Relaxed structures: Fm-3m Ag(111) on Pnma LaFeO3(110)

8 cells of Ag(111) on 1 of LaFeO3(110), with [10-1] along [001]; the film is strained by −4.2% and −4.2% in the plane and +3.5% along its normal. The learned potential PET-MAD placed the film on the substrate, for up to three pairs of terminations. DFT then relaxed up to 6 Å on each side of the interface, with the rest of the substrate held and the rest of the film rigid, and the same atoms of each slab alone.

The interface (40 Ag, 16 Fe, 16 La and 48 O atoms), relaxed in r2SCAN+rVV10:
120
Lattice="5.5332 0 0 0 9.5853 0 0 0 43.2" pbc="T T F"
O 0.411 5.012 6.665
O 3.779 2.692 6.814
La 2.684 4.854 6.769
O 3.648 6.922 6.868
Fe 5.276 6.367 7.72
Fe 2.76 1.721 7.929
O 1.377 0.604 8.33
La 2.789 8.087 8.745
La 5.369 3.13 8.794
O 2.19 3.289 8.854
O 4.27 5.21 8.896
O 1.572 6.026 8.869
O 5.236 7.93 8.873
O 4.043 0.959 9.093
Fe 0.058 0.035 9.844
Fe 2.694 4.833 9.982
O 1.525 8.719 10.774
O 0.394 1.682 10.926
La 0.035 6.523 10.931
O 3.94 3.666 11.044
O 1.192 4.404 11.145
O 3.139 6.413 11.105
La 2.799 1.53 11.221
O 4.295 8.959 11.311
Fe 0 3.223 12.158
Fe 2.767 8.016 12.158
O 1.206 7.066 12.96
O 2.353 0.07 13.225
La 2.731 4.914 13.153
O 4.328 2.062 13.257
O 1.561 2.781 13.32
O 5.12 4.773 13.352
La 5.498 9.514 13.424
O 3.972 7.362 13.617
Fe 2.767 1.62 14.419
Fe 0 6.412 14.419
O 1.561 5.463 15.221
La 0.035 3.31 15.414
O 3.972 0.459 15.518
O 0.413 8.052 15.486
O 1.206 1.177 15.581
O 3.18 3.17 15.613
La 2.802 7.911 15.685
O 4.328 5.759 15.878
Fe 0 0.017 16.68
Fe 2.767 4.809 16.68
O 1.206 3.86 17.482
La 2.731 1.707 17.676
O 2.353 6.449 17.747
O 4.328 8.441 17.78
O 1.561 9.16 17.842
O 5.12 1.567 17.874
La 5.498 6.308 17.946
O 3.972 4.156 18.14
Fe 0.004 3.196 18.935
Fe 2.756 8.005 18.97
O 1.558 2.25 19.776
La 0.025 0.128 19.928
O 0.384 4.832 20
O 3.935 6.8 20.017
O 1.145 7.579 20.078
La 2.791 4.674 20.174
O 3.166 9.531 20.201
O 4.333 2.517 20.375
Fe 5.47 6.4 21.125
Fe 2.833 1.602 21.314
O 1.222 0.697 22.066
O 2.42 3.317 22.201
O 1.54 5.998 22.223
O 4.364 5.148 22.337
O 4.989 7.949 22.341
La 2.626 8.143 22.333
La 0.039 3.079 22.415
O 4.086 1.013 22.742
Fe 2.598 4.878 23.395
Fe 5.495 9.572 23.363
La 5.487 6.412 24.248
O 0.995 4.298 24.311
O 1.155 8.527 24.301
O 3.138 6.397 24.395
Ag 1.367 4.096 26.619
Ag 1.381 8.896 26.601
Ag 2.767 1.71 26.69
Ag 5.517 1.695 26.652
Ag 2.79 6.508 26.722
Ag 4.149 4.086 26.825
Ag 4.154 8.903 26.765
Ag 0.019 6.502 27.173
Ag 2.738 0.131 29.138
Ag 1.363 2.516 29.112
Ag 2.724 4.915 29.137
Ag 5.529 0.119 29.154
Ag 4.124 2.495 29.208
Ag 5.51 4.865 29.304
Ag 1.404 7.342 29.283
Ag 4.109 7.329 29.292
Ag 1.364 0.905 31.634
Ag 4.13 0.905 31.634
Ag 2.747 3.302 31.634
Ag 5.513 3.302 31.634
Ag 1.364 5.698 31.634
Ag 4.13 5.698 31.634
Ag 2.747 8.094 31.634
Ag 5.513 8.094 31.634
Ag 2.746 1.703 34.06
Ag 5.513 1.703 34.06
Ag 1.363 4.099 34.06
Ag 4.13 4.099 34.06
Ag 2.746 6.495 34.06
Ag 5.513 6.495 34.06
Ag 1.363 8.892 34.06
Ag 4.13 8.892 34.06
Ag 2.745 0.107 36.516
Ag 5.511 0.107 36.516
Ag 1.361 2.503 36.516
Ag 4.128 2.503 36.516
Ag 2.745 4.9 36.516
Ag 5.511 4.9 36.516
Ag 1.361 7.296 36.516
Ag 4.128 7.296 36.516

The slab of Pnma LaFeO3(110) alone (16 Fe, 16 La and 48 O atoms), relaxed in r2SCAN+rVV10:
80
Lattice="5.5332 0 0 0 9.5853 0 0 0 32" pbc="T T F"
O 0.411 5.012 7.119
La 2.684 4.854 7.222
O 3.779 2.692 7.267
O 3.648 6.922 7.321
Fe 5.276 6.367 8.173
Fe 2.76 1.721 8.382
O 1.377 0.604 8.783
La 5.369 3.13 9.247
La 2.789 8.087 9.198
O 2.19 3.289 9.307
O 4.27 5.21 9.349
O 1.572 6.026 9.322
O 5.236 7.93 9.326
O 4.043 0.959 9.546
Fe 0.058 0.035 10.297
Fe 2.694 4.833 10.435
O 1.525 8.719 11.227
O 0.394 1.682 11.379
La 0.035 6.523 11.384
O 3.94 3.666 11.497
O 1.192 4.404 11.598
O 3.139 6.413 11.558
La 2.799 1.53 11.674
O 4.295 8.959 11.764
Fe 0 3.223 12.611
Fe 2.767 8.016 12.611
O 1.206 7.066 13.413
La 2.731 4.914 13.606
O 2.353 0.07 13.678
O 4.328 2.062 13.71
O 1.561 2.781 13.773
O 5.12 4.773 13.805
La 5.498 9.514 13.877
O 3.972 7.362 14.07
Fe 2.767 1.62 14.872
Fe 0 6.412 14.872
O 1.561 5.463 15.674
La 0.035 3.31 15.867
O 0.413 8.052 15.939
O 3.972 0.459 15.971
O 1.206 1.177 16.034
O 3.18 3.17 16.066
La 2.802 7.911 16.138
O 4.328 5.759 16.331
Fe 0 0.017 17.133
Fe 2.767 4.809 17.133
O 1.206 3.86 17.935
La 2.731 1.707 18.128
O 2.353 6.449 18.2
O 4.328 8.441 18.233
O 5.12 1.567 18.327
O 1.561 9.16 18.295
La 5.498 6.308 18.399
O 3.972 4.156 18.593
Fe 0.003 3.193 19.386
Fe 2.756 7.994 19.432
O 1.552 2.234 20.232
La 0.026 0.109 20.339
O 3.945 6.781 20.44
O 0.389 4.809 20.462
O 1.15 7.564 20.536
La 2.793 4.666 20.634
O 3.18 9.512 20.667
O 4.319 2.494 20.811
Fe 5.451 6.372 21.596
Fe 2.84 1.587 21.764
O 1.232 0.64 22.486
O 2.427 3.293 22.665
O 1.514 6.003 22.694
La 0.033 3.111 22.846
O 4.339 5.153 22.751
O 4.956 7.922 22.759
La 2.602 8.087 22.803
O 4.093 1.02 23.24
Fe 5.498 9.501 23.691
Fe 2.544 4.876 23.872
O 0.904 4.308 24.715
La 5.461 6.38 24.822
O 1.019 8.495 24.765
O 3.184 6.323 24.87

The strained slab of Fm-3m Ag(111) alone (40 Ag atoms), relaxed in r2SCAN+rVV10:
40
Lattice="5.5332 0 0 0 9.5853 0 0 0 23.04" pbc="T T F"
Ag 2.746 1.729 6.638
Ag 5.513 1.729 6.638
Ag 1.363 4.125 6.638
Ag 4.13 4.125 6.638
Ag 2.746 6.522 6.638
Ag 5.513 6.522 6.638
Ag 1.363 8.918 6.638
Ag 4.13 8.918 6.638
Ag 2.746 0.132 9.094
Ag 5.513 0.132 9.094
Ag 1.363 2.529 9.094
Ag 4.13 2.529 9.094
Ag 2.746 4.925 9.094
Ag 5.513 4.925 9.094
Ag 1.363 7.321 9.094
Ag 4.13 7.321 9.094
Ag 1.362 0.933 11.52
Ag 4.128 0.933 11.52
Ag 2.745 3.329 11.52
Ag 5.512 3.329 11.52
Ag 1.362 5.726 11.52
Ag 4.128 5.726 11.52
Ag 2.745 8.122 11.52
Ag 5.512 8.122 11.52
Ag 2.745 1.73 13.945
Ag 5.511 1.73 13.945
Ag 1.361 4.127 13.945
Ag 4.128 4.127 13.945
Ag 2.745 6.523 13.945
Ag 5.511 6.523 13.945
Ag 1.361 8.919 13.945
Ag 4.128 8.919 13.945
Ag 2.743 0.135 16.402
Ag 5.51 0.135 16.402
Ag 1.36 2.531 16.402
Ag 4.126 2.531 16.402
Ag 2.743 4.927 16.402
Ag 5.51 4.927 16.402
Ag 1.36 7.324 16.402
Ag 4.126 7.324 16.402

The interface (40 Ag, 16 Fe, 16 La and 48 O atoms), relaxed in r2SCAN+rVV10:
120
Lattice="5.5332 0 0 0 9.5853 0 0 0 44.8" pbc="T T F"
O 0.111 7.269 7.201
La 5.381 9.5 7.566
O 3.012 9.464 7.768
O 4.546 2.182 7.9
Fe 2.95 1.549 8.729
Fe 5.515 6.405 8.73
O 1.145 0.706 9.424
O 4.364 5.298 9.645
O 2.365 3.113 9.702
O 1.512 5.967 9.725
La 2.701 8.11 9.71
La 5.481 3.055 9.807
O 5.136 8.032 9.766
O 3.94 0.872 10.216
Fe 2.755 4.779 10.671
Fe 5.526 0.03 10.932
O 1.535 8.691 11.688
O 4.013 3.743 11.904
La 0 6.427 11.89
O 3.12 6.393 11.947
O 0.368 1.65 11.968
O 1.257 4.329 11.985
La 2.771 1.609 12.134
O 4.332 8.885 12.309
Fe 0 3.223 13.073
Fe 2.767 8.016 13.073
O 1.206 7.066 13.875
O 2.353 0.07 14.141
La 2.731 4.914 14.069
O 4.328 2.062 14.173
O 1.561 2.781 14.235
O 5.12 4.773 14.268
La 5.498 9.514 14.339
O 3.972 7.362 14.533
Fe 2.767 1.62 15.335
Fe 0 6.412 15.335
O 1.561 5.463 16.137
La 0.035 3.31 16.33
O 3.972 0.459 16.434
O 0.413 8.052 16.402
O 1.206 1.177 16.497
O 3.18 3.17 16.529
La 2.802 7.911 16.601
O 4.328 5.759 16.794
Fe 0 0.017 17.596
Fe 2.767 4.809 17.596
O 1.206 3.86 18.398
La 2.731 1.707 18.591
O 2.353 6.449 18.663
O 4.328 8.441 18.695
O 5.12 1.567 18.79
O 1.561 9.16 18.758
La 5.498 6.308 18.862
O 3.972 4.156 19.055
Fe 0 3.217 19.835
Fe 2.764 7.989 19.862
O 1.562 2.316 20.651
La 0.013 0.043 20.831
O 0.394 4.839 20.979
O 4.006 6.864 20.963
O 1.234 7.522 21.043
O 3.153 9.567 20.988
La 2.782 4.787 21.076
O 4.311 2.547 21.271
Fe 2.778 1.601 22.013
Fe 0 6.451 22.291
O 1.191 0.752 22.808
La 2.72 8.154 23.135
La 5.513 3.141 23.209
O 2.407 3.238 23.227
O 4.309 5.243 23.24
O 5.121 8.096 23.241
O 1.612 5.942 23.306
O 3.927 0.878 23.507
Fe 0.11 0.059 24.299
Fe 2.783 4.87 24.277
O 1.726 9.022 25.095
O 0.241 1.867 25.169
La 2.651 1.694 25.302
O 2.92 4 25.845
Ag 1.485 8.74 27.5
Ag 0.085 1.564 27.725
Ag 4.255 3.956 27.846
Ag 0.103 6.37 27.822
Ag 2.876 6.378 27.844
Ag 4.249 8.752 27.755
Ag 1.484 3.957 27.877
Ag 2.862 1.498 28.225
Ag 0.154 9.557 30.14
Ag 0.123 4.776 30.242
Ag 1.509 7.17 30.225
Ag 4.301 2.383 30.346
Ag 2.892 4.77 30.28
Ag 4.284 7.16 30.275
Ag 1.486 2.387 30.36
Ag 2.903 9.507 30.392
Ag 1.515 0.753 32.712
Ag 4.281 0.753 32.712
Ag 0.131 3.149 32.712
Ag 2.898 3.149 32.712
Ag 1.515 5.546 32.712
Ag 4.281 5.546 32.712
Ag 0.131 7.942 32.712
Ag 2.898 7.942 32.712
Ag 0.131 1.55 35.138
Ag 2.898 1.55 35.138
Ag 1.514 3.947 35.138
Ag 4.281 3.947 35.138
Ag 0.131 6.343 35.138
Ag 2.898 6.343 35.138
Ag 1.514 8.739 35.138
Ag 4.281 8.739 35.138
Ag 1.513 2.351 37.595
Ag 4.279 2.351 37.595
Ag 0.129 4.747 37.595
Ag 2.896 4.747 37.595
Ag 1.513 7.144 37.595
Ag 4.279 7.144 37.595
Ag 0.129 9.54 37.595
Ag 2.896 9.54 37.595

The slab of Pnma LaFeO3(110) alone (16 Fe, 16 La and 48 O atoms), relaxed in r2SCAN+rVV10:
80
Lattice="5.5332 0 0 0 9.5853 0 0 0 32" pbc="T T F"
O 0.111 7.269 6.736
La 5.381 9.5 7.1
O 3.012 9.464 7.303
O 4.546 2.182 7.434
Fe 2.95 1.549 8.263
Fe 5.515 6.405 8.265
O 1.145 0.706 8.958
O 2.365 3.113 9.236
O 4.364 5.298 9.179
La 2.701 8.11 9.244
La 5.481 3.055 9.342
O 1.512 5.967 9.259
O 5.136 8.032 9.3
O 3.94 0.872 9.751
Fe 2.755 4.779 10.205
Fe 5.526 0.03 10.466
O 1.535 8.691 11.222
O 4.013 3.743 11.438
La 0 6.427 11.424
O 0.368 1.65 11.502
O 1.257 4.329 11.519
O 3.12 6.393 11.482
La 2.771 1.609 11.668
O 4.332 8.885 11.843
Fe 0 3.223 12.608
Fe 2.767 8.016 12.608
O 1.206 7.066 13.41
La 2.731 4.914 13.603
O 2.353 0.07 13.675
O 4.328 2.062 13.707
O 1.561 2.781 13.77
O 5.12 4.773 13.802
La 5.498 9.514 13.874
O 3.972 7.362 14.067
Fe 2.767 1.62 14.869
Fe 0 6.412 14.869
O 1.561 5.463 15.671
La 0.035 3.31 15.864
O 0.413 8.052 15.936
O 3.972 0.459 15.969
O 1.206 1.177 16.031
O 3.18 3.17 16.063
La 2.802 7.911 16.135
O 4.328 5.759 16.328
Fe 0 0.017 17.13
Fe 2.767 4.809 17.13
O 1.206 3.86 17.932
La 2.731 1.707 18.126
O 2.353 6.449 18.198
O 4.328 8.441 18.23
O 5.12 1.567 18.324
O 1.561 9.16 18.292
La 5.498 6.308 18.396
O 3.972 4.156 18.59
Fe 0.003 3.216 19.382
Fe 2.764 7.988 19.404
O 1.583 2.325 20.163
La 0.005 0.035 20.339
O 0.385 4.839 20.508
O 4.013 6.866 20.484
O 3.153 9.567 20.538
La 2.772 4.787 20.603
O 1.235 7.511 20.573
O 4.319 2.535 20.817
Fe 2.772 1.608 21.569
Fe 5.527 6.45 21.825
O 1.154 0.758 22.285
O 2.366 3.216 22.738
La 2.716 8.164 22.676
La 5.481 3.135 22.782
O 4.281 5.245 22.756
O 5.114 8.109 22.773
O 1.592 5.934 22.854
O 3.886 0.92 23.118
Fe 0.153 0.092 23.78
Fe 2.759 4.816 23.785
O 1.751 9.054 24.585
O 0.287 1.835 24.704
La 2.618 1.713 24.978
O 2.947 3.919 25.305

The interface (40 Ag, 16 Fe, 16 La and 48 O atoms), relaxed in r2SCAN+rVV10:
120
Lattice="5.5332 0 0 0 9.5853 0 0 0 44.8" pbc="T T F"
O 5.285 5.746 7.277
La 3.23 5.103 7.549
O 3.803 2.833 7.911
O 2.238 7.223 7.943
Fe 0.538 6.742 8.55
Fe 2.805 1.77 8.979
O 1.461 0.587 9.361
O 4.012 5.287 9.731
O 5.323 7.962 9.772
O 1.213 5.622 9.923
La 2.942 8.13 9.911
La 5.392 3.29 9.962
O 4.103 0.93 10.075
O 2.202 3.078 10.155
Fe 0.156 0.099 10.781
Fe 2.648 4.796 10.941
O 1.522 8.723 11.776
La 0.009 6.507 11.924
O 0.378 1.684 11.964
O 4.024 3.74 12.044
O 3.087 6.439 12.033
La 2.825 1.569 12.224
O 1.229 4.407 12.243
O 4.292 8.917 12.293
Fe 0 3.223 13.179
Fe 2.767 8.016 13.179
O 1.206 7.066 13.981
O 2.353 0.07 14.247
La 2.731 4.914 14.175
O 4.328 2.062 14.279
O 1.561 2.781 14.341
O 5.12 4.773 14.373
La 5.498 9.514 14.445
O 3.972 7.362 14.639
Fe 2.767 1.62 15.441
Fe 0 6.412 15.441
O 1.561 5.463 16.243
La 0.035 3.31 16.436
O 3.972 0.459 16.54
O 0.413 8.052 16.508
O 1.206 1.177 16.602
O 3.18 3.17 16.635
La 2.802 7.911 16.706
O 4.328 5.759 16.9
Fe 0 0.017 17.702
Fe 2.767 4.809 17.702
O 1.206 3.86 18.504
La 2.731 1.707 18.697
O 2.353 6.449 18.769
O 4.328 8.441 18.801
O 5.12 1.567 18.896
O 1.561 9.16 18.864
La 5.498 6.308 18.968
O 3.972 4.156 19.161
Fe 0.001 3.192 19.951
Fe 2.781 8.018 19.992
O 1.538 2.253 20.826
La 0.031 0.109 20.956
O 0.403 4.831 20.992
O 4.007 6.834 20.953
La 2.775 4.681 21.179
O 1.242 7.543 21.192
O 3.184 9.549 21.204
O 4.298 2.546 21.411
Fe 5.492 6.387 22.129
Fe 2.827 1.577 22.373
O 1.233 0.646 23.075
O 4.215 5.264 23.068
La 0.012 3.124 23.382
O 2.388 3.272 23.368
O 1.378 5.774 23.437
O 5.005 7.936 23.361
La 2.623 8.019 23.371
O 4.103 0.983 23.733
Fe 5.509 9.55 24.347
Fe 3.003 4.743 24.475
O 4.62 4.064 25.321
La 5.519 6.383 25.264
O 3.145 6.474 25.308
O 1.149 8.527 25.322
Ag 0.213 1.614 27.645
Ag 4.369 4.002 27.639
Ag 1.586 8.806 27.602
Ag 2.972 1.618 27.679
Ag 1.592 4.012 27.744
Ag 2.971 6.424 27.703
Ag 4.358 8.819 27.784
Ag 0.219 6.405 28.17
Ag 2.98 0.044 30.147
Ag 4.373 2.42 30.13
Ag 3.008 4.823 30.119
Ag 0.234 0.031 30.153
Ag 1.612 2.416 30.166
Ag 0.225 4.771 30.3
Ag 1.643 7.247 30.273
Ag 4.35 7.242 30.295
Ag 1.613 0.815 32.63
Ag 4.379 0.815 32.63
Ag 0.229 3.212 32.63
Ag 2.996 3.212 32.63
Ag 1.613 5.608 32.63
Ag 4.379 5.608 32.63
Ag 0.229 8.004 32.63
Ag 2.996 8.004 32.63
Ag 0.229 1.613 35.056
Ag 2.996 1.613 35.056
Ag 1.612 4.009 35.056
Ag 4.379 4.009 35.056
Ag 0.229 6.405 35.056
Ag 2.996 6.405 35.056
Ag 1.612 8.802 35.056
Ag 4.379 8.802 35.056
Ag 0.227 0.017 37.513
Ag 2.994 0.017 37.513
Ag 1.611 2.413 37.513
Ag 4.377 2.413 37.513
Ag 0.227 4.81 37.513
Ag 2.994 4.81 37.513
Ag 1.611 7.206 37.513
Ag 4.377 7.206 37.513

The slab of Pnma LaFeO3(110) alone (16 Fe, 16 La and 48 O atoms), relaxed in r2SCAN+rVV10:
80
Lattice="5.5332 0 0 0 9.5853 0 0 0 32" pbc="T T F"
O 5.285 5.746 6.949
La 3.23 5.103 7.221
O 3.803 2.833 7.583
O 2.238 7.223 7.615
Fe 0.538 6.742 8.223
Fe 2.805 1.77 8.651
O 1.461 0.587 9.033
O 4.012 5.287 9.403
O 5.323 7.962 9.444
La 5.392 3.29 9.634
O 1.213 5.622 9.595
La 2.942 8.13 9.583
O 4.103 0.93 9.747
O 2.202 3.078 9.827
Fe 0.156 0.099 10.454
Fe 2.648 4.796 10.613
O 1.522 8.723 11.448
O 0.378 1.684 11.636
La 0.009 6.507 11.596
O 4.024 3.74 11.716
O 3.087 6.439 11.705
La 2.825 1.569 11.896
O 1.229 4.407 11.915
O 4.292 8.917 11.965
Fe 0 3.223 12.851
Fe 2.767 8.016 12.851
O 1.206 7.066 13.653
La 2.731 4.914 13.847
O 2.353 0.07 13.919
O 4.328 2.062 13.951
O 1.561 2.781 14.013
O 5.12 4.773 14.046
La 5.498 9.514 14.117
O 3.972 7.362 14.311
Fe 2.767 1.62 15.113
Fe 0 6.412 15.113
O 1.561 5.463 15.915
La 0.035 3.31 16.108
O 3.972 0.459 16.212
O 0.413 8.052 16.18
O 1.206 1.177 16.274
O 3.18 3.17 16.307
La 2.802 7.911 16.378
O 4.328 5.759 16.572
Fe 0 0.017 17.374
Fe 2.767 4.809 17.374
O 1.206 3.86 18.176
La 2.731 1.707 18.369
O 2.353 6.449 18.441
O 4.328 8.441 18.473
O 1.561 9.16 18.536
O 5.12 1.567 18.568
La 5.498 6.308 18.64
O 3.972 4.156 18.833
Fe 0 3.184 19.63
Fe 2.796 8.014 19.683
O 1.534 2.238 20.51
La 0.052 0.098 20.61
O 4.037 6.822 20.592
O 0.405 4.811 20.7
La 2.773 4.664 20.82
O 1.268 7.513 20.903
O 3.215 9.545 20.869
O 4.29 2.54 21.072
Fe 5.478 6.383 21.838
Fe 2.863 1.548 22.064
O 1.287 0.558 22.738
O 4.133 5.282 22.681
La 0.043 3.184 23.025
O 4.97 7.892 23.036
O 2.408 3.249 23.073
La 2.596 7.922 23.105
O 1.284 5.753 23.239
O 4.149 1 23.427
Fe 5.522 9.49 23.939
Fe 3.073 4.738 24.144
O 4.713 4.112 24.948
O 3.184 6.447 25.008
La 5.503 6.384 25.133
O 0.994 8.489 25.069
